Relaxed point defects in AuRa2ScO4 (P4/mmm)

Each is one defect in a periodic cell, named by the atoms that it adds and removes. Nearby atoms may have rearranged, and its site needn't be the most stable one. Unless it was free, the lattice is the bulk crystal's, which may come from another functional.

One Ra vacancy (Au8O32Ra15Sc8, charge -2), relaxed in r2SCAN:
63
Lattice="0 8.3924 -8.3514 8.3924 0 -8.3514 -8.3924 0 -8.3514" pbc="T T T"
O -0.106 8.28 -23.06
O -0.001 6.294 -20.87
O -2.095 8.39 -20.871
O 2.105 8.299 -20.827
Ra -2.092 6.299 -18.978
Ra 2.104 6.316 -18.958
O 0.031 4.175 -18.698
Au -0.018 4.225 -16.695
Au 4.227 4.226 -16.695
Au -4.164 8.366 -16.696
Au 8.373 8.369 -16.696
O -4.198 4.192 -14.704
O -0.111 4.318 -14.709
O 4.316 4.314 -14.707
O -4.074 8.275 -14.71
Ra -2.034 2.102 -14.461
Ra 2.104 6.24 -14.468
Ra -2.091 6.296 -14.462
Ra 6.301 6.299 -14.465
Ra -6.292 6.352 -14.465
Sc 0.041 0.037 -12.613
Sc 0.04 4.165 -12.607
Sc 4.168 4.167 -12.608
Sc -4.19 0.003 -12.532
O -4.189 2.102 -12.532
O -0.086 2.101 -12.475
O 4.294 2.101 -12.479
Sc -8.388 4.2 -12.527
O -6.29 4.204 -12.533
Sc -4.19 4.201 -12.53
O -2.097 4.207 -12.519
O 6.303 4.206 -12.519
O 2.103 4.297 -12.476
O -4.183 6.294 -12.52
O 0 6.301 -12.518
O 4.208 6.302 -12.52
O -2.09 8.389 -12.519
Ra 2.105 2.1 -10.75
Ra -6.288 2.1 -10.552
Ra -2.077 2.1 -10.611
Ra 6.283 2.101 -10.612
Ra -2.093 6.3 -10.625
Ra 2.105 6.284 -10.606
O -4.216 0.029 -10.347
O 0.001 0.001 -10.346
O 4.206 0 -10.346
O -4.216 4.177 -10.346
O 0 4.205 -10.349
O 4.205 4.205 -10.348
Au 0.016 0.014 -8.353
Au 4.192 0.017 -8.353
Au 0.021 4.19 -8.355
Au 4.193 4.195 -8.354
O 0.016 4.19 -6.353
O 0.013 0.01 -6.35
O 4.193 0.014 -6.35
Ra -2.148 2.105 -6.11
Ra 2.104 2.102 -6.088
Sc -4.225 0.038 -4.263
Sc 0.004 0.002 -4.181
O 2.103 0 -4.18
O 0.005 2.102 -4.181
O 0.029 0.029 -1.996

One Sc vacancy (Au8O32Ra16Sc7, charge -3), loosely relaxed in r2SCAN:
63
Lattice="0 8.3924 -8.3514 8.3924 0 -8.3514 -8.3924 0 -8.3514" pbc="T T T"
O 0 8.391 -23.234
O 0 6.146 -20.878
O 2.243 8.391 -20.878
Ra -1.968 6.421 -19.061
Ra 1.967 6.424 -19.066
O 0.003 4.136 -18.693
O 4.25 8.391 -18.694
Au 0 4.196 -16.703
Au 4.196 8.391 -16.704
O -4.196 4.194 -14.705
O 4.201 4.198 -14.707
O -0.002 4.255 -14.714
O -4.14 8.388 -14.714
O 0.001 8.39 -14.596
Ra -2.119 6.273 -14.465
Ra 2.118 6.275 -14.451
Ra -1.965 1.968 -14.341
Ra 1.964 1.968 -14.34
Ra -6.426 6.424 -14.339
Ra 6.424 6.422 -14.345
O -2.243 0 -12.528
O -4.234 2.105 -12.528
O 4.231 2.104 -12.531
O -0.001 2.243 -12.528
O -6.287 4.156 -12.528
Sc -4.196 4.195 -12.527
O -2.106 4.235 -12.526
Sc 0 4.233 -12.528
O 2.106 4.23 -12.53
Sc 4.196 4.195 -12.529
O 6.287 4.161 -12.527
O -4.158 6.285 -12.527
O -0.003 6.306 -12.528
O 4.163 6.286 -12.526
Sc -4.159 8.39 -12.529
O -2.087 8.389 -12.529
Sc 0 8.391 -12.527
Ra -1.965 1.968 -10.716
Ra 1.968 1.971 -10.717
Ra -6.274 2.117 -10.589
Ra 6.275 2.117 -10.601
Ra -2.116 6.275 -10.591
Ra 2.116 6.272 -10.605
O -4.253 0.003 -10.342
O -4.197 4.195 -10.35
O 4.194 4.193 -10.348
O -0.002 4.252 -10.341
O 0.001 0 -10.171
Au -0.001 8.391 -8.481
Au -4.195 -0.001 -8.352
Au -4.194 4.198 -8.354
Au 0 4.194 -8.352
Au 4.196 4.196 -8.351
Au 0.001 0.001 -8.221
O 4.142 0.001 -6.362
O 0.003 4.139 -6.362
Ra -2.115 2.117 -6.103
Ra 2.116 2.117 -6.113
O 2.086 0.002 -4.175
Sc 4.159 -0.001 -4.176
O 0.002 2.083 -4.177
Sc 0 4.156 -4.176
O -0.001 0 -2.107

One Au vacancy (Au7O32Ra16Sc8, charge -1), loosely relaxed in r2SCAN:
63
Lattice="0 8.3924 -8.3514 8.3924 0 -8.3514 -8.3924 0 -8.3514" pbc="T T T"
O 0 6.277 -20.842
Ra -2.102 6.287 -18.957
Ra 2.104 6.29 -18.957
O -0.001 4.168 -18.697
O -4.224 8.391 -18.697
Au -0.002 4.181 -16.702
Au -4.214 8.388 -16.703
O -4.194 4.194 -14.705
O -0.002 4.169 -14.708
O 4.199 4.196 -14.706
O -4.227 8.391 -14.709
O 0.003 8.391 -14.71
O 0.002 0 -14.6
Ra -2.049 2.048 -14.475
Ra 2.049 2.053 -14.467
Ra -6.344 6.342 -14.471
Ra 2.104 6.287 -14.454
Ra 6.342 6.346 -14.471
Ra -2.103 6.289 -14.443
Sc 0 0 -12.581
O 0.003 6.277 -12.563
O 2.116 8.391 -12.563
O -2.115 0.001 -12.49
O 2.116 -0.001 -12.49
O -4.196 2.096 -12.525
O -0.002 2.116 -12.491
O 4.198 2.096 -12.528
O -6.296 4.195 -12.525
Sc -4.196 4.197 -12.526
O -2.096 4.194 -12.526
Sc 0 4.196 -12.527
O 2.097 4.197 -12.528
Sc 4.196 4.196 -12.529
O 6.297 4.197 -12.529
O -4.197 6.296 -12.527
O 4.197 6.296 -12.528
Ra 6.345 2.049 -10.583
Ra -6.342 2.05 -10.582
Ra -2.103 2.105 -10.6
Ra 2.104 2.102 -10.609
Ra -2.048 6.341 -10.589
Ra 2.05 6.342 -10.58
O -0.002 0.002 -10.345
O 4.227 0.002 -10.345
O -4.197 4.197 -10.349
O 0.002 4.223 -10.345
O 4.196 4.197 -10.35
Au 0 0 -8.352
Au 4.214 0.004 -8.351
Au -4.195 4.196 -8.352
Au 0.004 4.21 -8.351
Au 4.197 4.196 -8.352
O 4.224 0.001 -6.357
O 0.001 4.224 -6.357
Ra -2.103 2.103 -6.097
Ra 2.104 2.105 -6.098
Sc -4.196 0 -4.176
O -2.116 0.001 -4.213
Sc 4.197 0 -4.176
O 0.001 2.115 -4.212
Sc 0 4.196 -4.175
Sc 0 0 -4.123
O 0.001 0 -2.103

One interstitial O atom (Au8O33Ra16Sc8, charge -2), loosely relaxed in r2SCAN:
65
Lattice="0 8.3924 -8.3514 8.3924 0 -8.3514 -8.3924 0 -8.3514" pbc="T T T"
O -0.004 6.314 -20.886
Ra -2.085 6.315 -18.952
Ra 2.099 6.313 -18.997
O 0.008 4.214 -18.7
Au 0.012 4.231 -16.705
Au 4.19 4.227 -16.706
O -0.172 0.015 -14.678
O -4.197 4.214 -14.709
O 0.007 4.215 -14.71
O 4.191 4.212 -14.71
Ra 2.097 1.995 -14.596
Ra -6.296 6.427 -14.587
Ra -2.107 2.112 -14.462
Ra -2.087 6.316 -14.457
Ra 6.286 6.316 -14.456
Ra 2.098 6.312 -14.415
Sc -0.016 0.016 -12.568
O 2.098 0.013 -12.619
Sc -4.179 0.015 -12.492
O -2.098 0.023 -12.527
O -4.195 2.111 -12.52
O -0.003 2.111 -12.532
O 4.199 2.111 -12.536
Sc -8.371 4.211 -12.523
O -6.293 4.223 -12.535
Sc -4.217 4.214 -12.529
O -2.097 4.209 -12.531
Sc 0.022 4.211 -12.533
O 2.099 4.223 -12.523
Sc 4.176 4.214 -12.529
O 6.295 4.209 -12.527
O -4.19 6.314 -12.529
O -0.004 6.314 -12.523
O 4.201 6.314 -12.529
Ra 2.098 2.118 -10.653
Ra -2.088 2.113 -10.593
Ra 6.286 2.111 -10.597
Ra -2.105 6.315 -10.598
Ra -6.293 2 -10.455
Ra 2.094 6.425 -10.467
O -4.025 0.007 -10.381
O 0.04 0.024 -10.364
O 4.155 0.022 -10.363
O -4.203 4.217 -10.349
O 0.002 4.212 -10.35
O 4.194 4.216 -10.349
Au -3.927 0.015 -8.354
Au 0.061 0.033 -8.353
Au 4.141 0.029 -8.353
Au 8.129 0.023 -8.353
O -6.291 0.074 -8.353
Au 0.004 4.201 -8.354
Au 4.194 4.194 -8.354
O 0.004 4.212 -6.358
O -4.023 0.009 -6.327
O 0.045 0.021 -6.342
O 4.156 0.022 -6.342
Ra -2.086 2.112 -6.108
Ra 2.098 2.122 -6.058
Sc -4.179 0.014 -4.216
O -2.099 0.022 -4.178
O 0 2.111 -4.174
Sc -0.017 0.016 -4.138
O 2.098 0.015 -4.087
O -0.173 0.018 -2.028

One interstitial O atom (Au8O33Ra16Sc8, charge -1, atomic moments summing to 0.8 μB), loosely relaxed in r2SCAN:
65
Lattice="0 8.3924 -8.3514 8.3924 0 -8.3514 -8.3924 0 -8.3514" pbc="T T T"
O -0.005 6.313 -20.88
Ra -2.091 6.317 -18.952
Ra 2.099 6.311 -18.985
O 0.003 4.212 -18.701
Au -4.201 4.206 -16.705
Au 0.005 4.221 -16.704
Au 4.191 4.222 -16.705
O -0.128 0.02 -14.692
O -4.197 4.217 -14.709
O 0.004 4.212 -14.709
O 4.194 4.212 -14.708
Ra 2.099 2.046 -14.528
Ra -2.102 2.113 -14.465
Ra -2.091 6.317 -14.457
Ra 6.291 6.317 -14.457
Ra -6.296 6.384 -14.518
Ra 2.099 6.31 -14.424
O 2.099 0.02 -12.585
Sc -4.182 0.016 -12.511
O -2.097 0.022 -12.528
Sc -0.012 0.017 -12.548
O -4.191 2.113 -12.529
O -0.003 2.114 -12.528
O 4.202 2.113 -12.528
Sc -8.374 4.213 -12.526
O -6.293 4.214 -12.529
Sc -4.212 4.214 -12.53
O -2.097 4.211 -12.528
Sc 0.019 4.213 -12.531
O 2.099 4.214 -12.528
Sc 4.18 4.214 -12.528
O 6.296 4.211 -12.529
O -4.189 6.313 -12.528
O -0.005 6.313 -12.529
O 4.203 6.313 -12.53
Ra -2.091 2.114 -10.591
Ra 2.098 2.12 -10.626
Ra 6.29 2.112 -10.592
Ra -2.101 6.316 -10.6
Ra -6.292 2.046 -10.529
Ra 2.096 6.384 -10.538
O -4.067 0.017 -10.366
O 0.025 0.021 -10.356
O 4.171 0.019 -10.357
O -4.199 4.215 -10.35
O 0.004 4.216 -10.35
O 4.195 4.218 -10.35
O -6.293 0.021 -8.353
Au -4.012 0.022 -8.353
Au 0.033 0.026 -8.353
Au 4.162 0.026 -8.353
Au 8.211 0.018 -8.353
Au 0.001 4.209 -8.353
O 0.004 4.215 -6.357
O -4.066 0.016 -6.341
O 0.027 0.02 -6.349
O 4.173 0.019 -6.35
Ra -2.091 2.114 -6.114
Ra 2.099 2.122 -6.08
Sc -4.183 0.015 -4.197
O -2.097 0.022 -4.177
Sc -0.012 0.017 -4.159
O -0.003 2.114 -4.178
O 2.099 0.02 -4.121
O -0.128 0.021 -2.014

One interstitial Ra atom (Au8O32Ra17Sc8, charge +2), relaxed in r2SCAN:
65
Lattice="0 8.3924 -8.3514 8.3924 0 -8.3514 -8.3924 0 -8.3514" pbc="T T T"
O -0.051 8.346 -23.117
O -0.039 6.241 -20.951
Sc -0.045 8.304 -20.953
O -2.131 8.358 -20.954
O 2.048 8.358 -20.949
Ra -2.061 6.285 -19.075
Ra 2.071 6.216 -18.99
O -0.037 4.134 -18.772
O -0.036 8.348 -18.774
O 4.152 8.284 -18.758
Au -0.085 4.122 -16.77
Au -4.23 5.77 -16.755
Au 4.152 8.107 -16.77
Au -0.028 8.352 -16.768
O -4.228 4.401 -14.927
O -0.039 4.136 -14.768
O 4.158 4.119 -14.765
O -0.032 8.345 -14.763
O 4.152 8.296 -14.784
Ra 2.086 2.072 -14.553
Ra 6.238 6.215 -14.551
Ra 2.073 6.215 -14.546
Ra -6.408 6.291 -14.469
Ra -2.055 6.287 -14.462
Ra -1.952 1.99 -14.387
O -4.233 2.079 -12.714
O -0.042 2.039 -12.6
O -6.333 4.142 -12.605
O -2.133 4.144 -12.595
O 2.059 4.14 -12.588
O 6.259 4.142 -12.591
Sc -4.234 4.18 -12.611
Sc -0.036 4.167 -12.587
Sc 4.158 4.177 -12.572
O -0.037 6.24 -12.584
O -4.236 6.264 -12.573
O 4.157 6.265 -12.621
Sc -4.235 8.348 -12.556
Sc -0.039 8.304 -12.587
Sc 4.158 8.349 -12.632
O -2.129 8.356 -12.584
O 2.051 8.358 -12.591
O 4.16 2.076 -12.473
Ra 1.868 1.974 -10.812
Ra 6.446 1.985 -10.804
Ra 1.991 6.289 -10.718
Ra -6.305 2.072 -10.636
Ra -2.165 2.069 -10.635
Ra -2.153 6.217 -10.635
O -4.233 0.053 -10.415
O -4.239 4.127 -10.426
O -0.032 4.12 -10.421
O -0.045 8.35 -10.421
O 4.159 4.404 -10.273
Au -4.232 0.027 -8.419
Ra 4.145 2.819 -8.429
Au -4.238 4.122 -8.42
Au 0.021 4.109 -8.42
Au -0.054 8.349 -8.417
O -4.233 0.055 -6.424
O -0.036 4.124 -6.419
Ra -2.164 2.07 -6.202
Ra 1.874 1.977 -6.027
O -0.039 2.039 -4.239
Sc -0.038 4.167 -4.247

One interstitial Ra atom (Au8O32Ra17Sc8, charge +1, atomic moments summing to 0.7 μB), relaxed in r2SCAN:
65
Lattice="0 8.3924 -8.3514 8.3924 0 -8.3514 -8.3924 0 -8.3514" pbc="T T T"
O -0.053 8.333 -23.116
O -0.044 6.233 -20.948
O -2.131 8.346 -20.947
Sc -0.045 8.3 -20.946
O 2.046 8.342 -20.95
Ra -2.092 6.255 -19.077
Ra 2.083 6.219 -18.995
O -0.079 4.135 -18.767
O -0.034 8.334 -18.771
O 4.154 8.315 -18.765
Au -0.121 4.122 -16.769
Au 4.152 8.189 -16.772
Au -0.024 8.339 -16.767
Au -4.225 5.946 -16.722
O -0.076 4.136 -14.771
O 4.157 4.141 -14.779
O -0.025 8.332 -14.763
O 4.156 8.314 -14.779
O -4.234 4.229 -14.738
Ra 2.08 2.072 -14.571
Ra 2.086 6.217 -14.545
Ra 6.228 6.218 -14.546
Ra -6.398 6.261 -14.456
Ra -2.068 6.263 -14.451
Ra -1.992 1.978 -14.375
O -4.235 2.055 -12.652
O -0.039 2.03 -12.598
O 4.157 2.047 -12.552
O -6.347 4.136 -12.558
O -2.123 4.137 -12.554
O 2.046 4.131 -12.635
Sc 4.158 4.144 -12.572
O 6.27 4.13 -12.638
Sc -4.235 4.155 -12.622
Sc -0.037 4.155 -12.59
O -0.033 6.233 -12.583
O -4.235 6.264 -12.582
O 4.158 6.262 -12.611
Sc -4.236 8.349 -12.604
O -2.126 8.343 -12.591
Sc -0.035 8.3 -12.584
O 2.051 8.344 -12.59
Sc 4.157 8.352 -12.592
Ra 1.916 1.971 -10.818
Ra 6.399 1.973 -10.818
Ra 2.022 6.254 -10.722
Ra -6.309 2.075 -10.621
Ra -2.159 2.073 -10.626
Ra -2.16 6.219 -10.641
O 4.16 4.208 -10.472
O -4.238 0.13 -10.43
O -4.236 4.146 -10.42
O 0.003 4.124 -10.416
O -0.045 8.334 -10.418
Au -4.236 0.186 -8.423
Ra 4.145 2.973 -8.43
Au -4.237 4.146 -8.423
Au 0.054 4.113 -8.418
Au -0.056 8.337 -8.416
O -4.236 0.131 -6.415
O 0 4.124 -6.42
Ra -2.157 2.07 -6.214
Ra 1.916 1.973 -6.024
O -0.035 2.03 -4.238
Sc -0.041 4.154 -4.241

One interstitial Sc atom (Au8O32Ra16Sc9, charge +3), relaxed in r2SCAN:
65
Lattice="0 8.3924 -8.3514 8.3924 0 -8.3514 -8.3924 0 -8.3514" pbc="T T T"
O -0.136 8.205 -23.181
Sc -0.101 8.269 -21.17
O 2.095 8.257 -21.213
O -2.101 8.364 -20.891
O -0.032 6.285 -20.759
Ra -2.148 6.235 -18.968
Ra 2.101 6.332 -18.968
O -4.216 8.391 -18.788
O -0.083 4.158 -18.682
Au -4.139 8.3 -16.806
Au 0.028 4.17 -16.696
Au 4.164 4.17 -16.696
Au -3.875 4.372 -16.592
Ra 2.103 2.057 -14.913
O -4.061 8.209 -14.826
O -0.028 8.37 -14.807
O 4.221 8.362 -14.806
O 0.206 4.149 -14.684
O 3.992 4.156 -14.683
O -4.081 4.268 -14.622
Ra 2.095 6.382 -14.583
Ra -2.135 2.085 -14.513
Ra -6.292 6.141 -14.526
Ra -1.929 6.232 -14.495
Ra 6.113 6.228 -14.5
Sc -4.101 8.275 -12.805
O 0.228 1.958 -12.743
O 3.958 1.963 -12.74
O -4.187 2.082 -12.564
O 0.13 6.219 -12.569
O 4.061 6.221 -12.567
Sc 0.004 8.391 -12.557
Sc 4.189 8.388 -12.553
O -1.996 4.092 -12.523
Sc 0.078 4.116 -12.543
Sc 4.117 4.114 -12.53
O 6.192 4.091 -12.526
O -6.293 4.19 -12.514
Sc -4.144 4.181 -12.484
Sc 8.335 4.183 -12.488
O -2.1 8.368 -12.539
O -4.165 6.285 -12.414
O 2.093 3.753 -11.972
Sc 2.088 1.491 -11.794
Ra -2.034 2.047 -10.609
Ra 6.238 2.04 -10.604
Ra -6.297 2.118 -10.595
Ra -2.047 6.237 -10.628
Ra 2.094 6.428 -10.635
O 0.6 0.627 -10.408
O 3.598 0.621 -10.409
O 0.014 8.386 -10.438
O -4.125 4.154 -10.332
O 4.362 4.266 -10.251
O -0.173 4.272 -10.237
Ra 2.095 2.98 -9.418
Au -0.059 8.294 -8.457
Au 0.281 0.239 -8.436
Au 3.915 0.228 -8.437
Au -0.322 4.372 -8.229
O -0.113 4.267 -6.26
Ra -2.07 2.086 -6.16
Ra 2.096 2.096 -5.958
O 2.095 0.03 -4.226
O -0.011 2.08 -4.207

One interstitial Sc atom (Au8O32Ra16Sc9, charge +4, atomic moments summing to 0.9 μB), loosely relaxed in r2SCAN:
65
Lattice="0 8.3924 -8.3514 8.3924 0 -8.3514 -8.3924 0 -8.3514" pbc="T T T"
O -0.126 8.217 -23.188
Sc -0.101 8.261 -21.19
O 2.097 8.27 -21.207
O -2.1 8.365 -20.899
O -0.031 6.285 -20.76
Ra -2.14 6.241 -18.956
Ra 2.099 6.282 -18.98
O -0.077 4.156 -18.677
Au -4.136 8.31 -16.813
Au 0.027 4.155 -16.693
Au -3.865 4.374 -16.599
Ra 2.105 2.045 -14.918
O -4.067 8.228 -14.837
O 4.227 8.346 -14.837
O -0.034 8.356 -14.828
O 0.196 4.123 -14.682
O 4.003 4.12 -14.675
O -4.082 4.268 -14.63
Ra 2.094 6.331 -14.559
Ra -2.118 2.101 -14.509
Ra -6.294 6.147 -14.539
Ra -1.929 6.225 -14.51
Ra 6.118 6.216 -14.51
Sc -4.101 8.265 -12.837
O 0.214 1.951 -12.696
O 3.977 1.951 -12.674
O -4.179 2.079 -12.569
O 0.123 6.218 -12.574
O 4.071 6.222 -12.575
O -2.007 4.099 -12.527
Sc 0.064 4.126 -12.511
Sc 4.129 4.122 -12.511
O 6.202 4.1 -12.53
O -6.295 4.196 -12.522
Sc -4.147 4.181 -12.498
Sc 8.336 4.184 -12.505
O -2.102 8.366 -12.543
Sc 0.002 8.391 -12.549
Sc 4.191 8.387 -12.532
O -4.168 6.287 -12.413
O 2.093 3.761 -11.994
Sc 2.085 1.517 -11.804
Ra -6.295 2.122 -10.629
Ra -2.067 2.069 -10.609
Ra 6.269 2.068 -10.612
Ra -2.061 6.243 -10.616
Ra 2.094 6.438 -10.641
O -4.214 -0.001 -10.442
O 0.683 0.623 -10.352
O 0.014 8.39 -10.443
O 3.519 0.61 -10.336
O -4.132 4.152 -10.328
O -0.181 4.272 -10.25
O 4.367 4.267 -10.259
Ra 2.092 3.012 -9.427
Au -0.057 8.303 -8.462
Au 3.915 0.242 -8.419
Au 0.288 0.253 -8.421
Au -4.229 4.153 -8.34
Au -0.342 4.378 -8.242
O -0.115 4.269 -6.273
Ra -2.083 2.097 -6.165
Ra 2.095 2.102 -5.933
O 2.097 0.016 -4.249
O -0.019 2.08 -4.215

One interstitial Au atom (Au9O32Ra16Sc8, charge +3), loosely relaxed in r2SCAN:
65
Lattice="0 8.3924 -8.3514 8.3924 0 -8.3514 -8.3924 0 -8.3514" pbc="T T T"
O 0.025 6.308 -20.878
Sc -0.061 8.329 -20.877
Ra -2.102 6.291 -18.919
Ra 2.099 6.266 -18.914
O -0.037 4.226 -18.721
O -4.168 8.357 -18.722
Au -4.143 4.249 -16.683
Au -0.046 4.249 -16.73
Au -4.15 8.342 -16.73
Au -0.045 8.344 -16.689
Au 4.243 8.342 -16.678
Ra 2.097 2.098 -15.394
O 0.045 0.041 -14.718
O 0.046 4.148 -14.726
O 4.141 4.137 -14.716
O -4.163 4.227 -14.691
O -0.032 8.357 -14.696
O 4.227 8.357 -14.687
Ra -2.123 2.095 -14.497
Ra -6.295 6.268 -14.488
Ra -2.099 6.291 -14.479
Ra 2.094 6.318 -14.494
Ra 6.293 6.293 -14.487
O -2.082 0.025 -12.527
O 2.097 0.076 -12.531
O -4.206 2.096 -12.529
O 0.082 2.093 -12.534
Au 2.095 2.088 -12.528
O 4.106 2.09 -12.522
O 2.093 4.1 -12.526
O -6.294 4.182 -12.527
Sc -4.193 4.197 -12.529
O -2.08 4.161 -12.527
Sc -0.06 4.249 -12.53
Sc 4.251 4.247 -12.532
O 6.272 4.161 -12.529
Sc 8.385 4.199 -12.529
O -4.226 6.309 -12.527
O 0.03 6.27 -12.529
O 4.163 6.269 -12.529
Sc -4.139 8.329 -12.524
Sc -0.004 8.386 -12.529
Sc 4.2 8.383 -12.529
Ra -6.295 2.092 -10.686
Ra -2.122 2.096 -10.561
Ra 6.316 2.091 -10.562
Ra -2.098 6.288 -10.576
Ra 2.095 6.317 -10.566
O -4.165 4.227 -10.363
O -0.033 8.357 -10.365
O 0.048 0.048 -10.343
O 4.151 0.038 -10.331
O 0.044 4.146 -10.33
O 4.144 4.145 -10.337
Ra 2.105 2.106 -9.662
Au -4.152 4.243 -8.37
Au -0.052 8.339 -8.373
Au -0.049 4.246 -8.326
O -4.239 0.04 -6.373
O -0.034 4.226 -6.334
Ra -2.078 2.091 -6.139
Ra 2.095 2.093 -6.019
O -2.118 0.024 -4.177
O 2.095 0.005 -4.178
O 0.007 2.093 -4.176

One interstitial Au atom (Au9O32Ra16Sc8, charge +2, atomic moments summing to 0.9 μB), loosely relaxed in r2SCAN:
65
Lattice="0 8.3924 -8.3514 8.3924 0 -8.3514 -8.3924 0 -8.3514" pbc="T T T"
O 0 6.305 -20.879
O 2.1 8.33 -20.879
O -2.085 8.391 -20.879
Sc -0.032 8.357 -20.879
Ra -2.099 6.29 -18.934
Ra 2.097 6.282 -18.925
O -0.032 4.222 -18.723
O -4.169 8.36 -18.724
Au -4.149 4.241 -16.682
Au -0.049 4.241 -16.733
Au -4.151 8.341 -16.734
Au -0.048 8.342 -16.683
Au 4.242 8.342 -16.674
Ra 2.096 2.095 -15.365
O 0.05 0.047 -14.724
O 0.045 4.145 -14.732
O 4.144 4.139 -14.723
O -4.167 4.221 -14.691
O -0.031 8.359 -14.692
O 4.224 8.36 -14.685
Ra -2.107 2.095 -14.48
Ra -6.295 6.283 -14.481
Ra -2.1 6.29 -14.464
Ra 2.095 6.299 -14.481
Ra 6.293 6.292 -14.473
O -4.204 2.096 -12.528
O -0.054 2.098 -12.529
Au 2.096 2.093 -12.526
O 4.248 2.091 -12.527
O -6.294 4.188 -12.528
Sc -4.185 4.204 -12.529
O -2.086 4.188 -12.527
Sc -0.033 4.225 -12.529
O 2.093 4.248 -12.527
Sc 4.226 4.224 -12.53
O 6.278 4.189 -12.529
Sc 8.377 4.206 -12.528
O -4.201 6.304 -12.528
O 0.002 6.277 -12.528
O 4.193 6.276 -12.528
Sc -4.166 8.356 -12.527
Sc -0.013 8.378 -12.528
Sc 4.209 8.376 -12.529
Ra -6.296 2.094 -10.684
Ra -2.106 2.096 -10.577
Ra 6.301 2.094 -10.573
Ra -2.098 6.289 -10.592
Ra 2.095 6.298 -10.575
O -4.169 4.223 -10.365
O -0.032 8.36 -10.365
O 0.049 0.049 -10.334
O 4.149 0.042 -10.324
O 0.044 4.146 -10.323
O 4.143 4.142 -10.333
Ra 2.097 2.097 -9.691
Au -4.152 4.24 -8.374
Au -0.051 8.342 -8.374
Au -0.049 4.239 -8.322
O -4.242 0.042 -6.381
O -0.031 4.222 -6.332
Ra -2.092 2.093 -6.131
Ra 2.095 2.094 -6.022
O -2.114 0 -4.177
O 2.095 0.002 -4.177
O 0.004 2.093 -4.177

O in place of one Ra atom (Au8O33Ra15Sc8, charge -2), loosely relaxed in r2SCAN:
64
Lattice="0 8.3924 -8.3514 8.3924 0 -8.3514 -8.3924 0 -8.3514" pbc="T T T"
O -0.384 7.954 -23.435
O 0.033 6.352 -20.884
O 2.166 8.327 -20.628
Ra -2.098 6.291 -18.97
Ra 2.172 6.289 -18.92
O 0.054 4.218 -18.697
O -0.033 8.362 -18.642
Au -4.167 4.232 -16.694
Au 0.01 4.232 -16.688
Au 4.216 4.213 -16.684
O -4.173 4.221 -14.701
O -0.076 4.314 -14.697
O 4.261 4.26 -14.693
O -4.078 8.308 -14.699
Ra -2.082 6.31 -14.454
Ra 2.115 6.253 -14.454
O 0.514 0.529 -14.406
Ra -1.898 2.066 -14.447
Ra 6.208 6.206 -14.441
Ra -6.315 6.486 -14.439
Sc -4.15 0.036 -12.555
Sc 4.201 0.06 -12.566
Sc -8.355 4.242 -12.558
Sc -4.165 4.227 -12.585
Sc 0.065 4.196 -12.573
Sc 4.167 4.165 -12.595
O -2.039 0.037 -12.536
O -4.158 2.131 -12.523
O -6.26 4.234 -12.517
O -2.073 4.22 -12.526
O 6.318 4.224 -12.518
O -4.161 6.316 -12.519
O 0.035 6.331 -12.544
O 4.227 6.317 -12.518
Sc 0.076 0.073 -12.356
O 4.309 2.122 -12.441
O 2.125 4.31 -12.441
O -0.055 2.163 -12.281
Ra 2.159 2.158 -10.663
Ra -2.092 6.293 -10.684
Ra -6.249 2.141 -10.579
Ra 6.337 2.145 -10.632
Ra -2.098 2.172 -10.565
Ra 2.143 6.333 -10.636
O 4.333 0.023 -10.325
O -4.178 0.055 -10.347
O -4.176 4.214 -10.337
O 4.229 4.234 -10.338
O 0.022 4.324 -10.325
Au -0.131 8.252 -8.648
Au -4.16 0.012 -8.338
Au 0.027 0.024 -8.323
Au 4.263 0.04 -8.339
Au 0.041 4.26 -8.338
O 0.047 0.041 -6.349
O 4.229 0.034 -6.341
O 0.036 4.228 -6.341
Ra -2.142 2.113 -6.105
Ra 2.146 2.15 -6.109
O -2.06 0.036 -4.198
Sc 0.042 0.041 -4.249
O 2.158 0.038 -4.235
O 0.04 2.157 -4.24
O 0.146 0.169 -2.185

O in place of one Ra atom (Au8O33Ra15Sc8, charge -4), relaxed in r2SCAN:
64
Lattice="0 8.3924 -8.3514 8.3924 0 -8.3514 -8.3924 0 -8.3514" pbc="T T T"
O -0.041 8.178 -23.006
O 0.029 6.294 -20.855
Sc 0.043 4.213 -20.815
O 2.14 8.291 -20.789
O -2.056 8.373 -20.826
Ra -2.039 6.307 -18.936
Ra 2.129 6.309 -18.916
O 0.098 4.372 -18.702
O -0.456 2.096 -16.819
Au -4.181 4.195 -16.668
Au 0.038 4.426 -16.671
Au -4.121 8.369 -16.656
O -4.178 4.207 -14.668
O 4.352 4.314 -14.671
O -0.046 4.41 -14.654
O -4.034 8.27 -14.672
O 4.221 8.386 -14.668
Ra -1.827 2.093 -14.605
Ra 2.124 6.244 -14.438
Ra -6.272 6.339 -14.426
Ra -2.052 6.29 -14.422
Ra 6.341 6.296 -14.427
Sc 0.076 0.021 -12.599
Sc 0.075 4.172 -12.599
Sc 4.202 4.166 -12.564
Sc -4.16 0.022 -12.491
O -4.177 2.097 -12.48
O -0.025 2.097 -12.477
O 4.279 2.096 -12.484
O -6.257 4.205 -12.499
Sc -4.158 4.173 -12.49
O -2.058 4.214 -12.473
O 6.337 4.211 -12.485
O -4.143 6.285 -12.477
O 0.031 6.292 -12.5
O 4.249 6.301 -12.478
O -2.055 8.375 -12.482
Sc 0.044 8.373 -12.466
O 2.137 8.378 -12.511
O 2.139 4.294 -12.443
Ra 2.127 2.097 -10.738
Ra -2.05 2.096 -10.622
Ra -2.037 6.284 -10.582
Ra 2.132 6.279 -10.566
Ra 6.345 2.094 -10.496
O 0.112 8.214 -10.353
O -4.196 0.031 -10.302
O 0.038 0.017 -10.315
O 4.231 0 -10.312
Ra -6.454 2.101 -10.334
O -4.187 4.162 -10.302
O 0.036 4.174 -10.316
O 4.234 4.196 -10.312
Au 0.042 0.044 -8.314
Au 4.213 0.003 -8.317
Au 0.043 4.143 -8.315
Au -4.119 4.219 -8.305
Au 0.045 8.16 -8.322
O 0.032 0.051 -6.305
O 0.042 4.136 -6.305
Ra -2.102 2.099 -6.038
Ra 2.143 2.097 -5.998
Sc -4.191 0.028 -4.214
O 0.05 2.097 -4.064
